Relaxed crystal structures

K2Pt (I4/mcm), relaxed in r2SCAN+rVV10:
{"group": "I4/mcm", "cell": {"a": 8.249, "c": 5.472}, "sites": [["Pt", "4a", 0, 0, 0.25], ["K", "8h", 0.1796, 0.6796, 0]]}

KSe2 (I4/mcm), relaxed in r2SCAN+rVV10:
{"group": "I4/mcm", "cell": {"a": 6.21, "c": 9.422}, "sites": [["K", "4a", 0, 0, 0.25], ["Se", "8h", 0.1313, 0.6313, 0]]}

KSe2 (Fmmm), relaxed in r2SCAN+rVV10:
{"group": "Fmmm", "cell": {"a": 9.175, "b": 8.382, "c": 9.497}, "sites": [["K", "8f", 0.25, 0.25, 0.25], ["Se", "8g", 0.1254, 0, 0], ["Se", "8h", 0, 0.3615, 0]]}

InTe2 (I4/mcm), relaxed in r2SCAN+rVV10:
{"group": "I4/mcm", "cell": {"a": 6.883, "c": 7.825}, "sites": [["In", "4a", 0, 0, 0.25], ["Te", "8h", 0.1411, 0.6411, 0]]}

Na2Au (I4/mcm), relaxed in r2SCAN+rVV10:
{"group": "I4/mcm", "cell": {"a": 7.245, "c": 5.585}, "sites": [["Au", "4a", 0, 0, 0.25], ["Na", "8h", 0.1732, 0.6732, 0]]}

SnTe2 (I4/mcm), relaxed in r2SCAN+rVV10:
{"group": "I4/mcm", "cell": {"a": 6.938, "c": 7.836}, "sites": [["Sn", "4a", 0, 0, 0.25], ["Te", "8h", 0.1419, 0.6419, 0]]}

TlSe2 (I4/mcm), relaxed in r2SCAN+rVV10:
{"group": "I4/mcm", "cell": {"a": 6.434, "c": 7.848}, "sites": [["Tl", "4a", 0, 0, 0.25], ["Se", "8h", 0.1258, 0.6258, 0]]}

TlSe2 (I-42d), relaxed in r2SCAN+rVV10:
{"group": "I-42d", "cell": {"a": 10.933, "c": 12.218}, "sites": [["Tl", "8c", 0, 0, 0.1447], ["Tl", "8d", 0.2776, 0.25, 0.125], ["Se", "16e", 0.0442, 0.2661, 0.963], ["Se", "16e", 0.087, 0.6447, 0.6469]]}

TlS2 (I4/mcm), relaxed in r2SCAN+rVV10:
{"group": "I4/mcm", "cell": {"a": 6.165, "c": 7.451}, "sites": [["Tl", "4a", 0, 0, 0.25], ["S", "8h", 0.1145, 0.6145, 0]]}
